Relaxed point defects in SnMgIn14O24 (P-1)

Each is one defect in a periodic cell, named by the atoms that it adds and removes. Nearby atoms may have rearranged, and its site needn't be the most stable one. Unless it was free, the lattice is the bulk crystal's, which may come from another functional.

One interstitial Sn atom (In28Mg2O48Sn3, charge +4), loosely relaxed in r2SCAN:
81
Lattice="5.8296 -4.1115 7.163 5.8361 8.2593 0.0152 -5.8217 4.1334 7.1692" pbc="T T T"
In 4.244 6.215 0.285
O 1.942 2.733 1.725
In 1.669 4.82 2.046
O 3.891 4.843 1.985
O 4.996 7.474 1.961
O 2.016 6.774 2.863
O 2.006 0.088 3.313
O -0.545 1.862 3.338
In -1.255 4.003 3.399
Sn 1.499 2.079 3.635
In 4.433 6.179 3.596
In 4.171 0.08 3.835
O 6.661 5.828 3.843
O 3.536 2.286 3.912
O 0.982 4.08 3.964
In 1.216 8.458 3.984
In 1.179 -0.679 5.181
O 6.733 3.376 5.19
O 3.798 4.92 5.247
O -2.017 3.399 5.251
O 4.85 7.531 5.258
In -1.271 1.4 5.446
O 3.246 -1.209 5.547
O 5.37 0.866 5.473
O 0.999 1.394 5.523
In 1.659 5.325 5.533
O 0.519 7.144 5.508
O 2.5 9.161 5.515
In 4.63 2.948 5.639
In -4.095 2.959 5.701
Mg 7.774 5.039 5.661
O 0.618 4.229 6.918
O -1.922 6.189 6.947
O 6.768 6.255 6.913
O 9.066 4.223 7.022
In -4.079 5.966 6.953
In 4.629 6.08 6.971
O 3.378 1.966 7.129
O 5.422 -1.987 7.223
In 4.364 -0.016 7.176
Mg -1.444 4.104 7.215
In 1.528 8.214 7.18
O 0.472 10.113 7.17
O 2.559 6.298 7.288
O 7.823 1.808 7.391
O -0.942 2.039 7.456
In 1.249 2.26 7.47
O -3.515 3.965 7.55
O 5.424 3.913 7.626
Sn 7.357 3.614 8.12
In 1.221 5.233 8.738
In 4.246 -2.912 8.765
O 5.434 0.97 8.818
O 0.438 7.29 8.801
O 3.385 -0.885 8.88
O 4.861 7.002 8.937
O 2.512 9.225 8.858
In 4.173 2.79 9.018
In -1.623 6.842 8.966
In 7.11 7.035 8.995
In 1.338 11.075 9.003
O 0.969 0.817 9.089
In -1.246 0.947 9.209
O 2.102 3.376 9.172
O -0.866 4.831 9.173
O 7.922 5.103 9.325
In 1.602 8.018 10.375
O 4.946 4.242 10.454
O 2.346 5.961 10.465
O -0.66 2.359 10.734
O 3.66 1.766 10.848
In 1.51 2.082 10.783
Sn 4.386 6.228 10.819
O 6.411 6.484 11.132
O 3.716 8.215 11.285
O 0.952 0.747 12.395
In 4.208 3.199 12.368
O 1.994 3.349 12.484
In 1.646 5.419 12.491
In -1.076 1.292 12.562
O 3.923 5.422 12.681

One interstitial Sn atom (In28Mg2O48Sn3, charge +2), loosely relaxed in r2SCAN:
81
Lattice="5.8296 -4.1115 7.163 5.8361 8.2593 0.0152 -5.8217 4.1334 7.1692" pbc="T T T"
O 1.929 2.835 1.747
In 4.167 2.823 1.87
O 3.85 4.895 1.926
In 7.042 6.886 1.868
In 1.639 5.053 2.047
O 4.97 7.497 2.003
O 1.976 0.078 3.287
O -0.655 1.823 3.317
Sn 1.421 2.062 3.637
In 4.407 6.197 3.607
O 2.246 6.471 3.593
O 6.54 5.865 3.698
In 1.246 8.337 3.829
In 4.123 0.108 3.919
O 3.476 2.29 3.933
O 0.76 4.107 4.06
O 3.923 4.853 5.223
In 7.067 7.329 5.223
O 6.706 3.396 5.267
O 4.868 7.468 5.334
In 4.543 -2.848 5.436
In -1.295 1.276 5.391
O -1.949 3.451 5.364
Mg -0.707 5.188 5.355
In 1.931 5.367 5.428
O 5.385 0.896 5.478
O 0.933 1.314 5.525
In 7.442 1.396 5.46
O 0.321 7.037 5.529
O 2.44 9.159 5.488
O 3.306 -1.025 5.556
In 4.636 2.939 5.7
In 1.592 11.172 5.671
O 0.487 4.294 6.863
O 9.358 4.261 6.872
O -1.925 6.033 6.902
In -4.202 6.046 6.978
In 4.652 5.982 6.989
O 6.785 6.182 6.957
O 3.343 1.896 7.15
In 4.368 -0.014 7.153
Mg 7.283 4.126 7.204
In 1.452 8.209 7.208
O 0.399 10.11 7.167
O 5.395 -1.914 7.264
O 2.524 6.293 7.256
O -0.963 1.985 7.492
O 7.774 2.063 7.475
In 1.287 2.158 7.463
In 9.952 2.276 7.466
Sn -1.584 3.928 7.523
O -3.614 3.954 7.574
O 5.207 3.97 7.56
In 9.929 5.249 8.701
O 3.281 -0.958 8.785
O 5.381 0.961 8.833
In 1.292 5.285 8.768
O 4.828 6.955 8.896
O 0.43 7.289 8.904
O 2.503 9.23 8.851
In 4.217 2.823 8.992
In 7.061 6.872 8.964
O 0.952 0.747 9.12
O 2.065 3.341 9.158
O -0.89 4.844 9.211
O 7.845 4.841 9.159
In 4.584 9.113 9.303
In 4.437 -0.261 10.344
O 4.893 4.232 10.489
O 2.318 5.955 10.511
In 1.639 8.114 10.577
O -0.694 2.379 10.744
In 1.475 2.056 10.813
Sn 4.361 6.23 10.771
O 3.766 1.71 11.006
O 6.41 6.409 11.07
O 3.807 8.185 11.136
O 0.893 0.753 12.437
In 4.08 3.501 12.393
O 1.969 3.396 12.524
O 3.882 5.565 12.685

One interstitial Sn atom (In28Mg2O48Sn3, charge +3, atomic moments summing to 0.7 μB), loosely relaxed in r2SCAN:
81
Lattice="5.8296 -4.1115 7.163 5.8361 8.2593 0.0152 -5.8217 4.1334 7.1692" pbc="T T T"
O 1.93 2.828 1.748
In 4.165 2.822 1.875
O 3.85 4.892 1.924
In 7.039 6.884 1.871
In 1.642 5.054 2.045
O 4.97 7.498 2.004
O 1.973 0.079 3.289
O -0.651 1.828 3.319
Sn 1.421 2.061 3.638
In 4.406 6.197 3.607
O 2.244 6.473 3.593
O 6.538 5.864 3.699
In 1.246 8.34 3.828
In 4.12 0.107 3.925
O 3.474 2.287 3.934
O 0.768 4.108 4.06
O 3.916 4.853 5.224
In 7.065 7.327 5.224
O 6.705 3.394 5.266
Mg -0.704 5.193 5.342
O 4.866 7.472 5.336
In 4.542 -2.848 5.437
In -1.293 1.279 5.393
O -1.941 3.455 5.362
In 1.929 5.379 5.426
O 5.385 0.895 5.477
O 0.931 1.321 5.526
In 7.444 1.395 5.46
O 0.318 7.045 5.527
O 2.443 9.163 5.493
O 3.304 -1.026 5.558
In 4.638 2.939 5.701
In 1.59 11.17 5.673
O 0.48 4.3 6.86
O 9.361 4.261 6.871
O -1.924 6.03 6.897
In -4.202 6.043 6.979
In 4.652 5.981 6.99
O 6.783 6.184 6.958
In 4.367 -0.014 7.153
O 3.341 1.897 7.151
Mg 7.284 4.125 7.204
In 1.453 8.211 7.211
O 0.401 10.112 7.17
O 5.398 -1.914 7.264
O 2.519 6.293 7.254
O -0.968 2.005 7.502
O 7.776 2.06 7.473
In 1.287 2.156 7.466
In 9.951 2.278 7.466
Sn -1.578 3.938 7.508
O -3.594 3.945 7.577
O 5.204 3.971 7.559
In 9.929 5.249 8.699
O 3.283 -0.956 8.79
O 5.384 0.963 8.832
In 1.292 5.285 8.769
O 4.826 6.953 8.898
O 0.427 7.283 8.903
O 2.503 9.229 8.854
In 4.216 2.824 8.989
In 7.06 6.87 8.963
O 0.948 0.747 9.118
O 2.059 3.341 9.158
O -0.905 4.833 9.202
O 7.847 4.843 9.162
In 4.583 9.109 9.307
In 4.449 -0.261 10.337
O 4.892 4.231 10.487
O 2.317 5.953 10.51
In 1.64 8.113 10.581
O -0.696 2.379 10.745
In 1.471 2.056 10.814
Sn 4.36 6.228 10.773
O 3.765 1.705 10.997
O 6.41 6.409 11.072
O 3.809 8.182 11.138
O 0.899 0.751 12.44
In 4.078 3.497 12.382
O 1.973 3.392 12.524
O 3.885 5.557 12.686

One interstitial In atom (In29Mg2O48Sn2, charge +3), loosely relaxed in r2SCAN:
81
Lattice="5.8296 -4.1115 7.163 5.8361 8.2593 0.0152 -5.8217 4.1334 7.1692" pbc="T T T"
In 4.215 6.286 0.295
O 1.941 2.799 1.728
O 3.912 4.86 1.97
O 5.004 7.462 2.004
In 1.702 4.954 2.116
O 2.002 0.087 3.316
O -0.573 1.818 3.326
In -1.251 3.979 3.395
Sn 1.47 2.083 3.603
In 4.41 6.178 3.647
O 2.233 6.502 3.563
In 4.182 0.086 3.824
O 6.703 5.827 3.849
O 3.518 2.266 3.907
In 1.253 8.377 3.94
O 0.919 4.04 3.955
In 1.181 -0.663 5.21
O -2.016 3.391 5.251
O 6.801 3.433 5.31
O 3.829 4.879 5.255
O 4.899 7.518 5.347
In 7.483 1.297 5.398
In -1.275 1.391 5.444
In 1.667 5.41 5.436
O 3.253 -1.211 5.523
O 5.377 0.903 5.48
O 0.984 1.404 5.507
Mg 8.006 5.153 5.465
O 2.501 9.158 5.508
O 0.429 7.233 5.565
In -4.087 2.938 5.699
In 4.546 2.933 5.664
O 0.651 4.255 6.861
O 9.302 4.299 6.865
O 6.827 6.108 6.912
O -1.931 6.184 6.949
In -4.065 5.985 6.978
In 4.582 6.042 6.977
O 3.325 1.848 7.146
O 5.461 -1.944 7.241
In 4.393 -0.033 7.195
Mg -1.432 4.12 7.196
In 1.482 8.239 7.174
O 0.453 10.149 7.168
O 2.524 6.343 7.264
O 7.843 1.928 7.477
O -0.942 2.05 7.464
In 1.231 2.263 7.456
In 7.159 3.879 7.626
O -3.516 3.968 7.554
O 5.101 3.971 7.559
In 4.216 -2.964 8.748
In 1.222 5.248 8.69
O 5.446 1.002 8.84
O 0.416 7.295 8.817
O 3.378 -0.938 8.881
O 4.875 6.971 8.924
O 2.502 9.222 8.851
In 4.138 2.776 9.015
In -1.647 6.863 8.961
In 7.126 6.952 9.031
In 1.33 11.077 9.004
O 0.962 0.766 9.085
In -1.245 0.927 9.203
O 2.066 3.372 9.16
O -0.864 4.836 9.159
O 7.917 4.902 9.266
O 4.942 4.219 10.447
In 1.586 7.996 10.37
O 2.316 5.957 10.48
O -0.652 2.35 10.749
O 3.649 1.751 10.849
In 1.512 2.072 10.767
Sn 4.377 6.201 10.804
O 6.416 6.445 11.115
O 3.722 8.234 11.227
O 1.01 0.741 12.39
In 4.182 3.217 12.372
O 1.984 3.358 12.481
In -0.99 1.262 12.588
O 3.902 5.456 12.678

One interstitial In atom (In29Mg2O48Sn2, charge +1), loosely relaxed in r2SCAN:
81
Lattice="5.8296 -4.1115 7.163 5.8361 8.2593 0.0152 -5.8217 4.1334 7.1692" pbc="T T T"
In 4.213 6.291 0.295
O 1.943 2.799 1.722
O 3.927 4.86 1.97
O 5.021 7.461 1.999
In 1.703 4.96 2.115
O 1.997 0.087 3.307
O -0.575 1.82 3.329
In -1.253 3.981 3.39
Sn 1.47 2.083 3.599
In 4.427 6.174 3.648
O 2.248 6.498 3.566
In 4.178 0.083 3.824
O 3.518 2.266 3.902
O 6.715 5.82 3.887
In 1.261 8.375 3.935
O 0.917 4.043 3.954
In 1.192 -0.66 5.222
O -2.012 3.399 5.253
O 6.804 3.43 5.338
O 3.829 4.877 5.26
O 4.901 7.524 5.346
In 7.482 1.302 5.395
In -1.274 1.392 5.446
In 1.673 5.407 5.436
O 3.264 -1.198 5.532
O 5.379 0.904 5.47
O 0.985 1.417 5.509
Mg 7.962 5.124 5.497
O 2.507 9.158 5.507
O 0.432 7.231 5.564
In -4.088 2.94 5.69
In 4.557 2.934 5.664
O 0.644 4.255 6.857
O 9.299 4.304 6.858
O 6.828 6.093 6.924
O -1.924 6.181 6.944
In -4.066 5.986 6.973
In 4.587 6.046 6.976
O 3.322 1.853 7.141
O 5.468 -1.945 7.246
In 4.385 -0.036 7.186
Mg -1.434 4.12 7.195
In 1.483 8.243 7.169
O 0.456 10.153 7.155
O 2.518 6.343 7.266
O 7.85 1.895 7.478
O -0.948 2.057 7.466
In 1.23 2.261 7.46
O -3.507 3.973 7.545
In 7.157 3.873 7.638
O 5.067 3.979 7.571
In 4.216 -2.968 8.741
In 1.215 5.245 8.69
O 5.443 0.998 8.834
O 0.41 7.295 8.805
O 2.494 9.228 8.845
O 3.378 -0.938 8.888
O 4.876 6.983 8.914
In 4.136 2.778 9.017
In -1.649 6.862 8.962
In 7.126 6.949 9.017
In 1.338 11.083 8.994
O 0.964 0.771 9.082
In -1.25 0.929 9.206
O 2.061 3.375 9.161
O -0.873 4.83 9.15
O 7.943 4.902 9.292
In 1.576 7.998 10.374
O 4.945 4.222 10.452
O 2.306 5.954 10.474
O -0.654 2.351 10.746
In 1.506 2.072 10.767
Sn 4.377 6.212 10.804
O 3.645 1.751 10.852
O 6.427 6.45 11.104
O 3.718 8.228 11.214
O 1.007 0.739 12.386
In 4.184 3.221 12.368
O 1.982 3.353 12.481
In -1.006 1.256 12.589
O 3.901 5.445 12.682

O in place of one Mg atom (In28MgO49Sn2, charge +2), loosely relaxed in r2SCAN:
80
Lattice="5.8296 -4.1115 7.163 5.8361 8.2593 0.0152 -5.8217 4.1334 7.1692" pbc="T T T"
O 2.077 2.789 1.651
In 7.103 6.972 1.8
O 3.863 4.931 1.906
In 4.241 2.879 2.038
In 1.67 5.076 1.995
O 4.971 7.533 1.966
O 2.032 0.101 3.228
O -0.599 1.863 3.28
Sn 1.457 2.058 3.577
O 6.534 5.919 3.647
In 4.374 6.24 3.598
O 2.19 6.525 3.556
In 4.181 0.131 3.844
O 0.933 4.051 3.858
O 3.49 2.309 3.974
O -2.078 3.373 5.148
O 6.705 3.408 5.226
O 3.785 4.894 5.201
In 7.068 7.376 5.179
O 4.87 7.502 5.278
In 4.515 -2.809 5.386
In -1.263 1.334 5.391
O 1.008 1.321 5.44
In 7.487 1.378 5.433
In 1.672 5.429 5.369
O 3.318 -0.971 5.515
O 5.424 0.9 5.485
O 2.466 9.191 5.452
In -4.179 2.977 5.627
O 0.36 7.26 5.561
In 4.624 2.991 5.685
O 0.659 4.292 6.846
O 9.364 4.3 6.839
O -1.704 5.753 6.801
In 4.601 6.036 6.93
O 6.776 6.23 6.919
O -1.499 4.539 6.953
O 3.303 1.936 7.12
O 0.424 10.194 7.126
O 5.352 -1.869 7.25
In 4.329 0.035 7.169
Mg 7.281 4.169 7.168
O 2.483 6.356 7.21
In 1.485 8.289 7.18
O -0.867 1.799 7.373
O 7.814 2.094 7.428
In 1.199 2.223 7.418
In 9.984 2.308 7.401
O 5.197 4.022 7.504
O -3.613 4.05 7.459
In 1.244 5.319 8.72
In 9.933 5.312 8.711
O 5.412 1.03 8.803
O 2.497 9.291 8.83
O 3.337 -0.878 8.88
In 4.164 2.87 8.912
In 7.086 6.93 8.93
O 4.828 6.969 8.862
O 0.457 7.398 8.873
O 0.976 0.765 9.113
O 2.028 3.39 9.142
O 7.854 4.895 9.113
In -1.25 0.915 9.183
O -0.824 5.03 9.244
O 4.936 4.267 10.377
In 4.582 -0.097 10.472
O 2.317 5.972 10.488
In 1.656 8.167 10.551
O -0.683 2.402 10.705
Sn 4.371 6.251 10.737
O 3.636 1.796 10.808
In 1.465 2.059 10.766
In 7.104 4.308 10.969
O 6.418 6.455 11.05
O 3.812 8.215 11.078
In 4.2 3.348 12.183
O 0.83 0.794 12.385
O 3.921 5.491 12.629
O 2.13 3.328 12.653
In 1.541 1.892 14.141

O in place of one Mg atom (In28MgO49Sn2, charge -2), loosely relaxed in r2SCAN:
80
Lattice="5.8296 -4.1115 7.163 5.8361 8.2593 0.0152 -5.8217 4.1334 7.1692" pbc="T T T"
In 4.14 6.276 0.265
O 1.977 2.756 1.721
In 4.249 2.795 1.985
In 1.698 4.978 2.02
O 4.945 7.473 1.974
O 3.869 4.916 2.052
O -0.561 1.779 3.239
O 2.037 0.044 3.273
O 2.203 6.481 3.543
Sn 1.454 2.022 3.585
In 4.374 6.227 3.634
O 6.547 5.883 3.68
In 1.288 8.376 3.83
In 4.188 0.103 3.851
O 0.901 4.014 3.89
O 3.467 2.286 3.994
O -2.212 3.218 4.951
O 6.727 3.373 5.232
O 3.82 4.878 5.234
In 7.086 7.358 5.189
O 4.89 7.501 5.294
O 0.999 1.28 5.447
In -1.303 1.367 5.397
In 1.665 5.399 5.392
O 3.34 -1.027 5.532
O 5.411 0.908 5.5
O 0.42 7.209 5.467
O 2.447 9.101 5.504
In 4.614 2.958 5.682
In 1.682 11.203 5.69
O -1.965 6.012 6.744
O 0.885 4.213 6.845
O 9.395 4.237 6.84
In -4.119 5.968 6.929
In 4.608 6.018 6.941
O 6.791 6.188 6.926
O 3.327 1.874 7.129
O 0.368 10.085 7.13
O 5.437 -1.903 7.203
In 4.388 -0.013 7.165
Mg 7.307 4.112 7.178
O 2.534 6.387 7.226
O -1.836 7.507 7.176
In 1.403 8.219 7.177
O -0.869 1.793 7.373
O 7.813 2.018 7.429
In 1.201 2.233 7.4
O -3.829 3.989 7.49
O 5.217 3.978 7.509
In 1.225 5.264 8.666
In 9.998 5.269 8.677
O 3.372 -0.942 8.822
O 5.441 0.983 8.804
O 2.494 9.259 8.836
In 4.171 2.818 8.923
O 4.873 6.938 8.864
O 0.503 7.368 8.928
In 7.126 6.898 8.957
In 1.255 11.061 8.968
O 0.99 0.727 9.086
O 7.882 4.856 9.121
O 2.065 3.354 9.16
In 4.588 9.158 9.17
O -0.74 5.023 9.375
O 4.942 4.227 10.377
O 2.346 5.958 10.434
In 4.569 -0.147 10.489
In 1.674 8.127 10.537
In 1.465 2.04 10.743
O -0.71 2.351 10.695
Sn 4.384 6.21 10.73
O 3.643 1.756 10.755
O 6.428 6.41 11.053
O 3.833 8.186 11.067
In 4.178 3.266 12.217
O 0.848 0.749 12.33
O 1.972 3.358 12.412
In 1.675 5.466 12.55
In -1.242 1.27 12.557
O 3.899 5.513 12.582

O in place of one Mg atom (In28MgO49Sn2, charge +1, atomic moments summing to 0.9 μB), loosely relaxed in r2SCAN:
80
Lattice="5.8296 -4.1115 7.163 5.8361 8.2593 0.0152 -5.8217 4.1334 7.1692" pbc="T T T"
O 2.078 2.809 1.655
O 3.87 4.92 1.915
In 1.674 5.056 1.992
O 4.955 7.525 1.96
In 4.262 2.867 2.055
O 2.044 0.102 3.233
O -0.56 1.847 3.227
O 2.198 6.527 3.53
Sn 1.456 2.061 3.572
O 6.537 5.931 3.648
In 4.38 6.25 3.594
In 4.178 0.132 3.854
O 0.919 4.057 3.875
O 3.464 2.333 3.996
O -2.189 3.27 4.979
O 6.709 3.415 5.225
O 3.799 4.908 5.2
In 7.063 7.391 5.175
In 1.686 5.446 5.341
O 4.863 7.52 5.278
In 4.521 -2.808 5.379
O 1.002 1.321 5.434
In -1.292 1.37 5.381
In 7.485 1.377 5.433
O 3.314 -0.973 5.515
O 5.422 0.912 5.5
O 0.36 7.231 5.544
O 2.446 9.129 5.486
In -4.176 2.978 5.643
In 4.623 2.993 5.682
O 9.362 4.296 6.832
O 0.758 4.269 6.856
O -1.502 4.622 6.93
O -1.726 5.859 6.878
In 4.603 6.043 6.927
O 6.774 6.235 6.919
O 3.31 1.928 7.123
O 0.404 10.165 7.124
O 5.352 -1.865 7.231
In 4.341 0.031 7.165
Mg 7.285 4.169 7.169
O 2.473 6.307 7.222
In 1.471 8.277 7.185
O -0.852 1.814 7.363
O 7.814 2.09 7.428
In 1.216 2.161 7.43
In 9.983 2.296 7.404
O 5.198 4.02 7.502
O -3.705 4.065 7.466
In 9.939 5.312 8.7
O 3.333 -0.888 8.838
O 5.417 1.027 8.804
In 1.255 5.321 8.769
O 2.503 9.299 8.83
In 4.174 2.864 8.917
In 7.091 6.921 8.943
O 4.821 6.969 8.86
O 0.482 7.425 8.88
In 1.276 11.116 8.956
O 0.979 0.752 9.126
O 2.038 3.381 9.13
O 7.852 4.889 9.116
In -1.25 0.933 9.169
O -0.739 5.082 9.374
O 4.936 4.266 10.38
In 4.56 -0.114 10.454
O 2.333 5.976 10.507
In 1.663 8.183 10.552
O -0.687 2.401 10.7
Sn 4.38 6.25 10.745
O 3.63 1.805 10.799
In 1.464 2.057 10.77
In 7.108 4.309 10.983
O 6.414 6.446 11.055
O 3.818 8.215 11.072
In 4.194 3.333 12.191
O 0.818 0.796 12.368
O 2.112 3.334 12.64
O 3.921 5.478 12.633
In 1.543 1.887 14.142

O in place of one Mg atom (In28MgO49Sn2, charge -1, atomic moments summing to 0.9 μB), loosely relaxed in r2SCAN:
80
Lattice="5.8296 -4.1115 7.163 5.8361 8.2593 0.0152 -5.8217 4.1334 7.1692" pbc="T T T"
O 2.016 2.781 1.683
In 7.079 6.951 1.8
O 3.871 4.897 1.953
In 1.676 5.01 2.009
O 4.938 7.49 1.967
In 4.289 2.84 2.099
O -0.561 1.802 3.214
O 2.045 0.07 3.25
O 2.211 6.487 3.534
Sn 1.444 2.039 3.564
In 4.377 6.221 3.608
O 6.542 5.9 3.664
In 1.291 8.386 3.828
In 4.184 0.105 3.859
O 0.907 4.031 3.874
O 3.453 2.308 4.011
O -2.215 3.217 4.941
O 6.717 3.386 5.23
O 3.824 4.888 5.211
In 7.067 7.38 5.179
O 4.879 7.507 5.268
In 4.54 -2.839 5.38
O 0.998 1.301 5.429
In 7.484 1.342 5.398
In -1.301 1.367 5.379
In 1.682 5.411 5.385
O 3.318 -1.002 5.522
O 5.412 0.903 5.514
O 0.407 7.224 5.479
O 2.446 9.118 5.49
In -4.158 2.968 5.653
In 4.615 2.971 5.7
O -1.805 5.488 6.646
O 9.368 4.263 6.834
O 0.909 4.229 6.855
In 4.609 6.036 6.929
O 6.782 6.211 6.921
In -4.247 5.99 6.956
O 3.313 1.898 7.131
O -1.679 6.795 7.125
O 0.384 10.112 7.128
O 5.366 -1.885 7.212
In 4.343 0.008 7.173
Mg 7.29 4.136 7.173
O 2.54 6.406 7.223
In 1.465 8.257 7.179
O -0.859 1.76 7.358
O 7.816 2.043 7.427
In 1.193 2.243 7.403
In 9.979 2.241 7.41
O -3.855 4.047 7.478
O 5.208 3.996 7.512
In 1.248 5.281 8.677
In 9.958 5.288 8.69
O 3.345 -0.922 8.837
O 5.422 1 8.801
O 2.511 9.302 8.845
In 4.156 2.838 8.921
O 4.858 6.943 8.872
O 0.517 7.414 8.909
In 7.103 6.912 8.956
O 0.988 0.743 9.111
O 7.86 4.865 9.118
In -1.24 0.902 9.164
O 2.054 3.364 9.189
O -0.686 5.072 9.44
O 4.941 4.239 10.377
In 4.563 -0.132 10.48
O 2.343 5.955 10.473
In 1.679 8.146 10.544
O -0.709 2.363 10.699
Sn 4.38 6.214 10.743
O 3.646 1.781 10.776
In 1.464 2.047 10.762
O 6.416 6.419 11.061
O 3.824 8.183 11.078
In 4.191 3.288 12.189
O 0.818 0.772 12.34
O 2.038 3.321 12.543
O 3.906 5.458 12.623

O in place of one Sn atom (In28Mg2O49Sn, charge -2), loosely relaxed in r2SCAN:
80
Lattice="5.8296 -4.1115 7.163 5.8361 8.2593 0.0152 -5.8217 4.1334 7.1692" pbc="T T T"
O 2.033 2.982 1.484
In 7.116 6.993 1.809
O 3.931 4.927 1.877
In 1.71 4.942 1.954
O 4.971 7.501 1.965
O 2.136 -0.156 3.306
O -1.031 1.807 3.322
O 2.152 6.409 3.524
O 6.474 5.812 3.636
In 4.367 6.184 3.569
In 4.151 0.208 3.795
O 4.024 2.328 3.791
O 0.849 3.865 4.092
O 1.588 2.589 4.394
In 7.122 7.345 5.065
O 6.783 3.398 5.248
O 3.789 4.922 5.226
In -1.324 1.384 5.323
O -2.087 3.45 5.269
O 4.948 7.547 5.279
In 4.552 -2.794 5.396
In 7.5 1.349 5.429
O 0.914 1.679 5.361
In 1.678 5.422 5.432
O 0.438 7.254 5.5
O 2.444 9.152 5.461
O 3.345 -0.974 5.578
O 5.458 0.87 5.561
In 4.654 2.975 5.622
In -4.155 2.979 5.652
O 0.661 4.284 6.85
O 9.377 4.278 6.834
In 4.625 6.033 6.913
O -1.901 6.15 6.86
O 6.781 6.237 6.871
In -4.127 6.018 6.952
O 3.324 1.916 7.111
O 0.425 10.173 7.122
O 5.41 -1.922 7.231
In 4.402 0.004 7.178
Mg -1.458 4.13 7.153
Mg 7.3 4.129 7.154
O 2.532 6.369 7.235
In 1.451 8.263 7.175
O -0.931 2.003 7.373
O 7.81 2.08 7.432
In 1.238 2.295 7.436
In 9.986 2.265 7.419
O -3.554 3.993 7.492
O 5.206 3.992 7.491
In 1.197 5.296 8.704
In 9.943 5.296 8.692
O 3.275 -0.85 8.778
O 0.445 7.333 8.839
O 2.503 9.238 8.823
O 5.435 0.973 8.904
In 4.201 2.818 8.933
In -1.686 6.877 8.93
In 7.08 6.92 8.904
O 4.851 6.957 8.862
O -0.858 4.772 9.038
O 0.932 0.787 9.053
O 2.073 3.397 9.139
O 7.802 4.861 9.084
In -1.259 0.949 9.176
O 4.921 4.217 10.423
In 4.492 -0.225 10.499
O 2.332 5.968 10.456
In 1.627 8.104 10.511
O -0.699 2.395 10.715
O 3.621 1.74 10.771
In 1.457 2.079 10.757
Sn 4.38 6.209 10.755
In 7.102 4.257 10.959
O 6.431 6.438 11.042
O 3.836 8.189 11.081
In 4.174 3.2 12.316
O 0.857 0.774 12.373
O 2.004 3.379 12.412
O 3.931 5.451 12.641

O in place of one Sn atom (In28Mg2O49Sn, charge -4), loosely relaxed in r2SCAN:
80
Lattice="5.8296 -4.1115 7.163 5.8361 8.2593 0.0152 -5.8217 4.1334 7.1692" pbc="T T T"
In 4.177 6.373 0.278
O 2.047 3.057 1.43
In 4.119 2.786 1.803
O 3.952 4.96 1.919
O 5.026 7.546 1.916
In 1.695 5.01 2.062
O -0.489 1.918 3.121
O 2.187 -0.19 3.292
In -1.166 3.974 3.37
O 2.312 6.616 3.526
In 4.405 6.269 3.593
O 3.997 9.561 3.581
O 6.496 5.846 3.658
In 4.156 0.221 3.805
O 3.878 2.33 3.822
In 1.415 8.473 3.831
O 0.8 4.391 3.881
In 1.285 -0.82 5.113
O 6.782 3.393 5.249
O 3.78 4.904 5.219
O -1.952 3.431 5.273
O 4.859 7.454 5.337
In 4.594 -2.783 5.387
In 1.674 5.449 5.385
O 5.478 0.88 5.512
In 7.523 1.357 5.453
O 0.477 7.331 5.504
O 3.383 -0.988 5.585
In -1.2 1.34 5.56
In 4.632 2.983 5.605
O 2.487 9.201 5.625
In -4.048 2.993 5.661
O 0.878 1.127 5.751
O 0.691 4.274 6.849
O 9.388 4.268 6.789
In -4.09 6.043 6.944
In 4.627 6.017 6.912
O -1.851 6.18 6.865
O 6.807 6.213 6.869
O 3.359 1.948 7.097
Mg 7.291 4.144 7.147
O 0.445 10.202 7.137
O 5.441 -1.917 7.192
In 4.412 0.023 7.167
Mg -1.408 4.168 7.179
In 1.444 8.268 7.215
O 2.525 6.363 7.255
In 1.261 2.266 7.402
O 7.839 2.091 7.452
O -3.511 4.027 7.49
O 5.214 4.007 7.473
O -0.982 2.16 7.551
In 9.936 5.303 8.612
O 5.421 1.052 8.745
In 1.222 5.3 8.697
O 3.356 -0.865 8.832
In 4.226 2.841 8.92
In 7.126 6.936 8.876
O 4.876 6.965 8.87
O 0.444 7.347 8.882
O 2.517 9.229 8.863
O 7.76 4.882 9.016
In 1.32 11.138 8.975
O 0.957 0.774 9.091
O 2.092 3.399 9.132
O -0.832 4.841 9.073
In -1.232 0.956 9.223
O 4.965 4.239 10.416
O 2.362 5.985 10.464
In 1.639 8.131 10.537
O -0.65 2.416 10.737
O 3.648 1.768 10.77
In 1.5 2.087 10.751
Sn 4.422 6.207 10.758
O 6.486 6.455 11.062
O 3.877 8.189 11.094
In 4.232 3.214 12.302
O 0.919 0.773 12.369
O 2.046 3.395 12.406
O 3.958 5.464 12.647
